Relaxed structures from a DFT study of interstitial H near the interface of amorphous HfO2 on amorphous InGaZn4O7

They can include metastable forms and reference structures, such as a clean host or a free molecule. Learned potentials proposed many of the starting structures, and made any amorphous part.

A periodic cell (Ga11Hf40In11O157Zn44), relaxed in r2SCAN:
263
Lattice="11 0 0 0 11 0 0 0 26.5684" pbc="T T T"
O 4.356 8.55 0.092
O 2.912 6.387 0.623
O 10.911 7.086 0.563
In 1.451 2.506 0.843
O 9.677 9.477 0.892
O 6.706 8.948 0.961
Zn 7.306 7.1 1.137
Zn 0.104 10.775 1.075
O 6.147 5.536 1.342
Zn 5.87 1.75 1.437
O 1.197 4.458 1.446
Zn 2.833 8.323 1.414
O 1.837 9.933 1.371
O 5.118 10.943 1.545
In 7.941 10.474 1.629
O 10.826 1.555 2.028
Zn 4.389 5.989 1.975
Zn 3.27 0.023 2.143
Zn 10.134 7.895 2.197
O 7.768 1.407 2.355
O 2.592 1.834 2.467
O 5.374 3.209 2.585
Zn 5.479 9.121 2.563
O 8.868 4.1 2.69
Zn 6.894 4.337 2.718
Ga 9.267 2.336 2.797
O 8.392 7.239 2.796
O 4.164 7.775 2.856
Zn 1.425 5.151 3.191
O 3.41 5.391 3.597
O 0.086 6.498 3.648
O 6.999 9.93 3.612
Zn 0.953 1.823 3.721
In 3.706 3.192 3.74
O 10.232 9.166 3.912
O 3.951 10.561 4.003
In 9.011 5.696 4.131
Zn 5.747 0.237 4.39
O 1.685 3.512 4.424
O 9.94 1.86 4.531
Zn 8.187 8.699 4.505
O 7.06 4.863 4.635
Ga 3.563 7.01 4.62
O 2.158 8.347 4.572
Zn 10.126 10.924 4.748
Ga 0.374 7.945 4.77
O 4.993 2.052 5.045
O 1.244 0.284 5.096
Ga 2.714 10.017 5.183
Zn 6.347 3.342 5.495
O 8.251 7.181 5.68
O 5.031 7.374 5.675
Zn 1.028 4.681 5.908
O 10.029 4.949 5.86
Zn 9.543 3.058 6.122
Zn 6.497 6.131 6.102
O 8.868 10.351 6.112
O 2.376 6.086 6.234
O 5.98 10.837 6.387
Ga 1.158 1.345 6.649
O 0.074 7.926 6.577
O 7.748 2.398 6.732
Zn 5.344 8.963 6.739
Zn 4.652 1.296 6.788
Ga 7.669 0.479 6.938
O 0.453 3 6.927
O 5.326 4.492 6.885
O 3.277 9.47 6.891
In 9.449 6.566 7.329
O 2.827 1.106 7.391
Zn 10.197 9.556 7.402
Zn 3.682 5.287 7.484
Zn 1.978 7.667 7.546
O 0.048 0.318 7.706
O 7.618 5.504 7.965
O 6.337 8.331 8.33
In 6.546 3.646 8.436
O 5.195 2.006 8.528
Ga 2.653 10.457 8.479
Zn 0.632 3.88 8.734
O 10.707 5.587 8.711
O 7.684 0.254 8.751
O 3.477 6.905 8.816
O 9.394 8.372 8.772
O 1.42 9.103 8.823
O 2.597 4.152 8.885
Zn 3.292 2.363 9.249
Zn 4.631 8.353 9.446
Ga 0.221 0.926 9.452
Zn 5.742 0.515 9.613
In 6.739 6.459 9.593
O 4.18 10.244 9.603
O 2.03 0.782 9.828
O 10.664 2.597 9.822
In 7.714 9.333 9.828
O 5.338 4.903 10.032
In 10.955 8.945 10.347
Zn 8.241 1.346 10.431
O 7.334 3.114 10.403
In 3.288 5.538 10.445
Ga 10.283 5.937 10.441
O 10.093 10.867 10.39
O 6.08 8.01 10.835
O 8.433 6.138 10.865
O 4.02 2.123 11.093
O 0.545 7.107 11.1
O 6.883 10.97 11.098
Zn 5.545 3.365 11.398
O 8.952 8.864 11.534
In 3.333 0.006 11.555
Zn 8.426 4.267 11.59
O 10.421 4.559 11.665
Zn 10.745 2.634 11.802
O 1.578 9.828 11.928
O 3.712 6.971 12.017
O 2.31 4.64 12.072
Zn 2.08 8.003 12.21
O 9.045 1.588 12.263
Zn 9.441 10.634 12.276
Zn 2.649 2.682 12.434
Ga 5.19 7.953 12.536
Zn 8.344 7.359 12.574
O 4.721 9.732 12.588
O 0.961 1.849 13.028
Zn 0.617 5.473 12.986
Zn 6.365 10.794 12.96
O 5.147 4.042 13.197
O 6.549 7.038 13.415
O 3.715 0.9 13.509
O 8.197 4.103 13.504
Zn 3.455 5.067 13.677
Zn 1.058 10.902 13.711
O 6.481 1.631 13.757
Ga 8.216 2.273 13.834
O 1.413 7.14 13.802
O 9.541 6.634 13.943
O 10.231 9.931 13.899
Zn 6.53 5.088 13.979
O 7.178 9.591 14.298
O 2.912 3.202 14.368
Zn 10.742 8.083 14.365
O 0.012 4.356 14.497
Zn 4.079 10.252 14.619
Hf 4.752 2.265 14.689
O 4.529 8.229 14.783
O 2.188 9.696 14.89
O 9.312 1.442 15.052
Hf 1.046 2.736 15.164
Hf 9.364 5.161 15.371
Hf 2.587 7.723 15.443
Hf 8.784 10.321 15.369
O 3.138 5.774 15.476
Hf 6.566 7.875 15.498
O 1.014 0.811 15.557
O 7.351 5.932 15.597
O 5.205 3.819 16.049
O 4.799 0.74 16.069
O 8.102 3.672 16.067
O 8.529 8.337 16.144
O 0.62 7.968 16.22
O 7.584 0.51 16.536
O 10.217 10.093 16.724
O 2.198 3.243 16.781
O 10.698 3.056 16.865
Hf 1.308 10.288 16.87
O 5.422 6.585 16.989
O 5.956 9.141 17.002
Hf 8.893 2.066 17.109
Hf 3.555 4.68 17.165
O 9.774 5.903 17.245
O 2.91 8.793 17.225
Hf 6.689 4.819 17.3
Hf 10.106 8.008 17.548
Hf 5.913 0.132 17.654
O 1.969 0.73 18.055
Hf 4.545 7.999 18.143
Hf 1.033 2.386 18.412
O 3.07 6.285 18.377
O 10.188 1.268 18.493
O 7.95 3.421 18.483
O 5.098 4.301 18.522
O 0.313 9.498 18.686
O 7.591 6.109 18.8
O 8.751 8.781 18.948
O 4.793 9.943 18.935
O 7.623 0.571 19.007
O 2.524 3.825 19.109
O 5.189 1.557 19.187
Hf 9.192 4.968 19.338
O 0.423 7.041 19.356
Hf 9.449 10.709 19.594
O 5.606 7.53 19.848
O 0.076 4.332 19.929
Hf 1.832 5.677 19.975
Hf 4.279 3.239 20.073
Hf 7.662 7.716 20.259
Hf 1.091 8.773 20.385
O 0.87 1.895 20.456
Hf 4.417 10.989 20.549
Hf 7.331 2.032 20.561
O 2.476 10.309 20.578
O 8.696 3.717 20.827
O 2.715 7.536 20.797
O 9.042 6.394 20.923
O 9.139 1.229 20.978
O 5.956 3.52 21.117
O 10.93 10.358 21.08
O 3.468 1.676 21.248
O 3.483 4.939 21.227
O 8.382 9.584 21.324
O 6.238 0.482 21.406
Hf 10.382 2.799 21.507
Hf 4.671 7.392 21.677
Hf 1.682 0.69 21.871
O 4.736 9.462 21.899
O 10.97 8.034 22.101
O 1.196 5.83 22.24
O 6.746 7.979 22.161
O 5.709 5.904 22.638
Hf 9.992 6.132 22.746
Hf 6.617 10.01 22.714
O 7.488 2.359 22.781
O 1.506 3.085 22.783
Hf 9.915 9.885 22.832
O 10.864 1.104 22.938
Hf 6.413 4.059 23.071
O 10.231 4.082 23.092
Hf 2.732 4.54 23.062
O 1.684 9.692 23.064
O 3.603 7.338 23.402
Hf 1.588 7.656 23.411
O 8.147 5.429 23.542
O 4.48 3.469 23.627
O 8.951 8.005 23.676
O 8.275 10.766 23.681
O 2.348 0.969 23.857
Hf 7.034 7.075 24.116
O 5.673 0.557 24.272
Hf 0.482 2.361 24.525
O 6.099 8.892 24.52
O 10.988 6.712 24.552
Hf 7.672 1.453 24.674
O 2.387 5.652 24.749
O 10.728 9.678 24.761
Hf 4.029 1.846 24.879
Zn 9.096 4.056 24.856
O 9.504 2.053 25.043
O 7.139 3.522 25.058
Hf 1.823 10.358 25.06
O 5.577 6.046 25.255
O 2.082 8.33 25.293
O 2.331 2.937 25.537
Hf 3.871 7.073 25.468
O 10.931 4.079 25.683
Hf 9.842 8.098 25.68
O 3.629 10.999 25.819
O 8.132 7.093 25.925
O 0.783 0.866 26.068
Hf 5.519 10.146 26.096
Zn 5.883 4.358 26.338
O 7.212 0.382 26.382
O 5.021 2.59 26.421
Hf 1.042 5.619 26.353

A periodic cell (Ga22HHf80In22O314Zn88, charge +1), relaxed in HSE06:
527
Lattice="11 11 0 -11 11 0 0 0 26.5684" pbc="T T T"
O -6.594 8.621 0.095
O 4.399 8.611 0.097
O -0.046 7.109 0.545
O -0.049 18.123 0.542
O 2.953 6.472 0.626
O 2.952 17.49 0.644
In 1.487 2.517 0.831
O -4.212 8.975 0.894
O 6.786 8.974 0.889
O -1.279 9.493 0.893
In 1.471 13.521 0.853
O -1.274 20.507 0.857
Zn 0.157 10.794 1.048
Zn 0.17 21.796 1.04
Zn -3.657 7.103 1.105
Zn -3.655 18.105 1.092
O -4.831 5.546 1.317
O -4.829 16.549 1.309
Zn -8.134 8.391 1.382
Zn 2.858 8.379 1.371
Zn -5.102 12.801 1.424
Zn 5.903 12.793 1.413
O 1.294 4.477 1.452
O -9.129 9.98 1.491
O 1.867 9.973 1.467
In 7.994 10.518 1.542
O -5.835 10.985 1.499
O 5.158 10.98 1.499
O 1.306 15.485 1.467
In -3.005 10.516 1.561
Zn 4.412 6.015 1.936
Zn 4.413 17.019 1.946
O -0.125 1.593 2.005
O -0.135 12.589 2.02
Zn -0.821 7.913 2.187
Zn -7.672 11.078 2.167
Zn 3.32 11.072 2.16
Zn -0.827 18.924 2.175
O -3.187 12.435 2.286
O 7.825 12.436 2.267
Zn -5.444 9.176 2.469
Zn 5.552 9.177 2.464
O -8.372 12.881 2.469
O 2.622 12.872 2.478
O -5.611 14.241 2.59
O 5.389 14.229 2.584
Ga -1.692 2.362 2.749
O -2.111 4.12 2.687
Zn -4.091 4.364 2.703
O -2.111 15.118 2.691
Zn -4.089 15.374 2.701
O -2.567 7.237 2.784
O -6.746 7.834 2.819
O 4.25 7.831 2.809
Ga -1.7 13.359 2.764
O -2.567 18.24 2.774
Zn 1.473 5.175 3.207
Zn 1.48 16.183 3.219
O 3.452 5.458 3.615
O -3.941 9.958 3.567
O 7.058 9.963 3.557
O 3.46 16.456 3.622
Zn 0.988 1.853 3.714
O 0.114 6.499 3.667
Zn 0.985 12.855 3.724
In -7.268 14.226 3.739
In 3.734 14.22 3.737
O 0.111 17.501 3.667
O -0.724 9.158 3.932
O -0.73 20.164 3.915
O -7.013 10.575 4.013
O 3.986 10.567 4.008
In -1.963 5.694 4.126
In -1.962 16.699 4.123
O 1.728 3.539 4.436
Zn 8.205 8.649 4.388
Zn -2.784 8.65 4.404
Zn -5.216 11.225 4.394
Zn 5.781 11.219 4.395
O 1.731 14.54 4.439
O -1.037 1.875 4.486
Ga 3.691 7.127 4.499
O -1.04 12.871 4.499
Ga 3.688 18.124 4.509
O -3.921 4.874 4.624
O 2.207 8.337 4.618
O -3.921 15.881 4.623
O 2.205 19.339 4.611
Zn -0.857 10.933 4.722
Zn 10.133 10.937 4.706
Ga 0.414 7.932 4.79
Ga 0.409 18.942 4.779
O -5.993 13.081 5.04
O 5.005 13.077 5.044
O -9.724 11.305 5.102
O 1.282 11.309 5.104
Ga -8.262 10.036 5.179
Ga 2.74 10.036 5.181
Zn -4.647 14.373 5.499
Zn 6.35 14.369 5.502
O -2.73 7.184 5.671
O -5.945 7.407 5.684
O 5.052 7.411 5.681
O -2.735 18.192 5.663
Zn 1.016 4.651 5.937
O -0.98 4.941 5.861
Zn 1.016 15.661 5.933
O -0.983 15.947 5.862
Zn -1.449 3.045 6.089
Zn -4.484 6.147 6.079
O -2.088 10.436 6.126
O 8.91 10.452 6.12
Zn -1.448 14.049 6.095
Zn -4.489 17.149 6.08
O 2.28 6.027 6.411
O -4.982 10.863 6.383
O 6.019 10.86 6.385
O 2.29 17.035 6.396
O 0.055 7.922 6.583
O 0.051 18.933 6.573
Ga 1.18 1.329 6.667
Ga 1.186 12.338 6.665
O -3.241 13.428 6.745
O 7.758 13.428 6.749
Zn -5.635 8.996 6.756
Zn 5.348 8.997 6.765
Zn -6.338 12.309 6.772
Zn 4.664 12.301 6.776
O 0.43 2.959 6.946
O -7.671 9.54 6.883
O 3.332 9.562 6.888
Ga -3.312 11.519 6.944
O 0.436 13.968 6.938
O -5.645 15.525 6.904
O 5.358 15.526 6.905
Ga 7.683 11.521 6.953
In -1.543 6.548 7.322
In -1.552 17.557 7.314
Zn -0.836 20.564 7.348
Zn -0.828 9.556 7.367
O -8.152 12.141 7.422
O 2.849 12.157 7.434
Zn 3.687 5.271 7.508
Zn 3.69 16.277 7.502
Zn 1.917 7.562 7.633
Zn 1.929 18.578 7.608
O 0.156 11.253 7.738
O 0.152 0.251 7.751
O -3.36 5.517 8.001
O -3.374 16.531 8.001
O -4.643 8.34 8.356
O 6.326 8.344 8.371
In -4.42 14.663 8.429
In 6.58 14.66 8.43
Ga -8.329 10.437 8.469
Ga 2.661 10.447 8.475
O -5.755 13.025 8.508
O 5.25 13.021 8.511
Zn 0.643 3.872 8.739
O -0.334 5.553 8.749
Zn 0.643 14.887 8.726
O -0.328 16.576 8.736
O -1.623 19.392 8.742
O -1.603 8.381 8.762
O -3.292 11.259 8.753
O 7.713 11.261 8.763
O 2.605 4.123 8.937
O 3.499 6.873 8.905
O 1.488 9.048 8.862
O 2.605 15.131 8.938
O 3.51 17.875 8.892
O 1.492 20.041 8.857
Zn -7.675 13.337 9.222
Zn 3.322 13.341 9.217
Zn -6.354 8.343 9.446
Ga 0.278 0.9 9.477
Zn 4.614 8.354 9.482
Ga 0.253 11.911 9.461
In -4.246 6.452 9.613
O -6.776 10.242 9.58
O 4.194 10.253 9.609
Zn -5.223 11.519 9.579
Zn 5.742 11.531 9.621
In -4.28 17.454 9.618
In -3.282 9.339 9.804
In 7.683 9.335 9.796
O -8.923 11.738 9.848
O -0.301 13.582 9.825
O -0.253 2.568 9.879
O 2.05 11.752 9.851
O -5.647 15.885 10.047
O 5.369 15.894 10.048
In -0.061 8.928 10.296
In -0.088 19.913 10.252
O -0.88 10.861 10.395
O 10.159 10.851 10.427
Zn -2.735 12.356 10.443
Zn 8.256 12.364 10.432
O -3.63 14.119 10.409
O 7.372 14.125 10.411
In 3.305 5.478 10.476
Ga -0.727 5.903 10.482
In 3.327 16.488 10.47
Ga -0.743 16.909 10.466
O -2.571 6.111 10.903
O -4.92 7.981 10.852
O 6.048 7.978 10.87
O -2.587 17.111 10.884
O 0.515 7.112 11.08
O -4.084 10.981 11.094
O 6.914 10.985 11.1
O -6.936 13.091 11.063
O 4.068 13.101 11.057
O 0.487 18.127 11.088
Zn -5.427 14.337 11.368
Zn 5.575 14.349 11.376
O -2.07 8.858 11.5
In -7.595 10.983 11.509
In 3.315 10.99 11.541
O -2.094 19.853 11.48
Zn -2.589 15.265 11.649
Zn -2.576 4.26 11.651
O -0.576 4.539 11.744
O -0.589 15.557 11.724
Zn -0.22 2.606 11.839
Zn -0.229 13.633 11.782
O -9.328 9.792 11.902
O 1.588 9.807 11.943
O 2.29 4.567 12.102
O 3.701 6.886 12.107
O 2.288 15.634 12.101
O 3.724 17.903 12.095
Zn 2.062 18.928 12.122
Zn 2.052 7.958 12.164
Zn -1.585 10.614 12.245
Zn 9.345 10.606 12.227
O -1.912 12.603 12.303
O 9.074 12.605 12.299
Zn 2.749 13.697 12.409
Ga -5.821 7.963 12.534
Zn -8.241 13.643 12.466
Zn -2.725 18.371 12.54
Zn -2.711 7.384 12.56
Ga 5.153 7.952 12.577
O -6.264 9.74 12.579
O 4.693 9.739 12.57
Zn 6.329 10.807 12.938
Zn -4.619 10.796 12.95
O 1.03 12.848 12.987
O 0.994 1.778 13.129
Zn 0.56 5.467 13.08
Zn 0.542 16.49 13.074
O -5.854 15.013 13.17
O 5.142 15.034 13.175
O 6.523 7.031 13.439
O -4.491 7.059 13.457
Zn -9.961 10.789 13.504
O -7.244 11.949 13.46
O 3.737 11.953 13.47
O -2.824 4.112 13.579
Zn 3.497 5.137 13.6
O -2.823 15.112 13.579
Zn 3.48 16.138 13.643
Zn 1.032 10.883 13.702
O 1.375 7.144 13.778
O -4.445 12.625 13.794
O 6.531 12.634 13.786
O 1.378 18.203 13.781
O -1.463 6.667 13.897
O -0.805 9.988 13.892
Ga -2.719 13.281 13.87
Ga 8.259 13.283 13.869
O -1.448 17.673 13.874
O -0.803 21.014 13.867
Zn -4.521 5.099 14.006
Zn -4.522 16.082 14.022
Zn -0.271 8.133 14.343
O -3.833 9.611 14.305
O 7.149 9.615 14.274
Zn -0.295 19.155 14.327
O 2.962 3.19 14.44
O 2.957 14.229 14.407
Zn 4.066 10.291 14.623
O -0.058 15.3 14.64
O -0.048 4.295 14.671
O 4.514 8.255 14.734
Zn -6.949 10.326 14.651
Hf -6.166 13.271 14.693
Hf 4.804 13.262 14.692
O -6.547 8.316 14.773
O 2.17 9.758 14.901
O -8.923 9.954 14.965
Hf 1.138 13.716 14.994
Hf 1.133 2.745 15.057
O -1.688 12.549 15.198
O 9.294 12.524 15.179
Hf -1.734 5.269 15.363
O 3.145 5.814 15.398
Hf 2.565 7.754 15.411
Hf -2.256 10.344 15.394
Hf 8.706 10.375 15.354
Hf -1.714 16.278 15.351
Hf 2.565 18.774 15.411
Hf -4.49 7.882 15.543
Hf 6.492 7.866 15.523
O 3.072 16.83 15.459
O -3.733 5.915 15.631
O 0.97 11.889 15.62
O -3.718 16.928 15.635
O 4.762 11.724 16.041
O -5.829 14.822 16.015
O 5.101 14.815 16.037
O -2.539 8.363 16.127
O -6.237 11.749 16.053
O -2.534 19.377 16.088
O 0.641 7.949 16.162
O 0.625 19.076 16.154
O 0.868 1.23 16.28
O -2.802 3.763 16.253
O -2.779 14.79 16.253
O 7.51 11.495 16.543
O -0.752 10.005 16.637
O -3.461 11.49 16.557
O -0.805 21.061 16.623
O 1.893 3.502 16.822
O 1.837 14.345 16.811
Hf -9.782 10.27 16.869
Hf 1.306 10.3 16.882
O -5.624 6.604 17.014
O 5.349 6.563 17.011
O -5.131 9.136 17.02
O 5.883 9.115 17.018
Hf 3.469 4.75 17.105
O -1.196 6.035 17.139
Hf 3.383 15.673 17.137
O -1.149 17.068 17.121
O -8.123 8.8 17.188
O 2.901 8.792 17.188
Hf -2.253 13.085 17.236
Hf 8.713 13.063 17.26
Hf -4.401 4.732 17.392
Hf -4.371 15.726 17.39
Hf -0.959 19.072 17.448
Hf -0.893 8.043 17.481
Hf -5.143 11.098 17.683
Hf 5.836 11.1 17.682
O -0.721 3.524 18.059
O 1.95 11.716 18.091
O -0.742 14.532 18.069
Hf -6.533 7.958 18.186
Hf 4.477 7.955 18.185
O -0.859 1.05 18.344
Hf 0.911 2.33 18.343
O 2.991 6.268 18.341
O -8.911 11.557 18.289
O -0.838 12.045 18.3
O -3.739 13.883 18.34
O 2.98 17.254 18.343
O 7.256 13.905 18.363
Hf 0.915 13.321 18.518
O -6.088 15.269 18.502
O 4.882 15.284 18.496
O 0.34 9.393 18.65
O 0.317 20.405 18.635
O -3.297 16.85 18.745
O -3.319 5.841 18.762
O -2.246 8.674 18.926
O -2.263 19.687 18.916
O -6.265 9.904 18.983
O 4.731 9.897 18.968
O -3.498 11.306 19.016
O 7.511 11.351 19.004
H -8.785 11.071 19.147
O 2.313 3.78 19.228
Hf -1.435 5.124 19.193
O -5.889 12.495 19.23
O 5.077 12.499 19.205
O 2.327 14.815 19.208
Hf -1.436 16.107 19.209
O 0.282 6.841 19.313
O 0.32 17.889 19.383
Hf -1.64 10.615 19.579
Hf 9.351 10.628 19.592
O -5.378 7.442 19.831
O 5.629 7.435 19.83
Hf 1.842 5.662 20.081
Hf -6.825 14.229 20.079
Hf 4.19 14.23 20.084
Hf 1.858 16.673 20.108
Hf -3.339 7.673 20.282
Hf 7.657 7.686 20.294
Hf -3.786 13.004 20.33
O 0.69 1.954 20.415
O -2.311 3.632 20.393
Hf 1.067 8.771 20.384
Hf 7.224 13.01 20.375
O -2.344 14.651 20.384
Hf 1.038 19.721 20.374
O -8.602 10.326 20.485
O 0.635 13.008 20.519
O 2.393 10.309 20.586
Hf -6.581 10.973 20.602
Hf 4.347 10.978 20.561
O -0.028 4.667 20.706
O 2.732 7.563 20.652
O -0.047 15.679 20.731
O 2.742 18.581 20.658
O -2.008 12.138 20.842
O -2.004 6.394 20.923
O 9.004 12.134 20.885
O -2.01 17.412 20.936
O -0.115 21.323 21.048
O -0.124 10.345 21.054
O -5.113 14.414 21.11
O 5.892 14.448 21.095
O 3.559 4.982 21.194
O -7.636 12.64 21.195
O 3.33 12.672 21.183
O 3.562 15.99 21.199
O -2.641 9.514 21.293
O 8.346 9.518 21.28
O -4.796 11.51 21.445
O 6.154 11.509 21.417
Hf -0.869 2.737 21.49
Hf -0.98 13.743 21.575
Hf -6.305 7.384 21.678
Hf 4.686 7.381 21.669
Hf -9.402 11.711 21.834
Hf 1.577 11.723 21.843
O -6.266 9.444 21.914
O 4.704 9.443 21.888
O -4.275 7.966 22.147
O -0.047 7.975 22.059
O -0.047 18.99 22.073
O 6.707 7.988 22.152
O 1.39 5.921 22.313
O 1.399 16.94 22.324
Hf -0.789 5.881 22.467
Hf -0.781 16.899 22.48
O 5.75 5.889 22.633
O -5.272 5.894 22.65
Hf -4.349 10.01 22.711
Hf 6.575 10.038 22.717
O -3.151 13.543 22.655
O 7.732 13.49 22.665
Hf 9.863 9.863 22.831
O -0.139 1.162 22.902
O 1.7 3.227 22.905
Hf -1.085 9.856 22.86
O -0.159 12.166 22.944
O -9.304 9.728 22.969
O 1.576 9.723 23.015
O 1.732 14.25 22.971
Hf -4.47 15.07 22.968
Hf 6.518 15.073 22.982
Hf 2.922 4.651 23.13
Hf 2.946 15.679 23.147
O -0.719 3.922 23.153
O -0.697 14.95 23.198
O -2.726 5.489 23.429
O 3.566 7.287 23.356
O -2.725 16.487 23.436
O 3.565 18.279 23.365
Hf 1.536 7.696 23.454
Hf 1.541 18.723 23.456
O -2.693 10.889 23.557
O 8.272 10.874 23.557
O -6.395 14.486 23.621
O 4.611 14.484 23.635
O -2.162 8.274 23.788
O -8.632 12.003 23.776
O 2.361 11.981 23.782
O -2.162 19.266 23.775
Hf -3.883 7.075 24.101
Hf -3.888 18.078 24.088
O -5.263 11.612 24.24
O 5.714 11.576 24.223
Hf 0.528 2.46 24.472
O -0.046 6.723 24.469
O -4.91 8.901 24.487
O 6.055 8.884 24.489
Hf 0.536 13.471 24.498
O -0.037 17.725 24.473
Hf -3.241 12.507 24.639
Hf 7.738 12.511 24.623
O -0.191 20.656 24.692
O 2.447 5.681 24.834
O -0.231 9.681 24.768
Zn -1.863 4.131 24.874
Hf -6.93 12.886 24.851
Hf 4.049 12.88 24.854
Zn -1.867 15.141 24.89
O 2.46 16.673 24.864
Hf -9.143 10.438 24.979
Hf 1.831 10.43 25.006
O -3.83 14.57 24.956
O 7.188 14.585 24.967
O -1.462 2.087 25.063
O -1.46 13.113 25.102
O 5.602 6.115 25.242
O -5.398 6.12 25.252
O 2.144 8.409 25.269
O 2.152 19.418 25.273
Hf 3.912 7.154 25.446
Hf -7.091 7.155 25.459
O 2.386 2.921 25.562
Hf -1.149 8.097 25.65
O 2.395 13.902 25.597
Hf -1.143 19.103 25.631
O -0.021 4.109 25.704
O -7.329 11.028 25.744
O -0.013 15.112 25.739
O 3.659 11.025 25.754
O -2.806 6.995 25.909
O -2.8 18.003 25.898
O 0.824 0.882 26.029
Hf -5.426 10.191 26.045
Hf 5.558 10.186 26.044
O 0.815 11.89 26.049
O -3.702 11.389 26.303
O 7.276 11.39 26.294
Zn -5.091 15.403 26.255
Zn 5.914 15.401 26.263
Hf 1.087 5.637 26.384
O -5.906 13.614 26.38
O 5.116 13.601 26.361
Hf 1.089 16.645 26.4
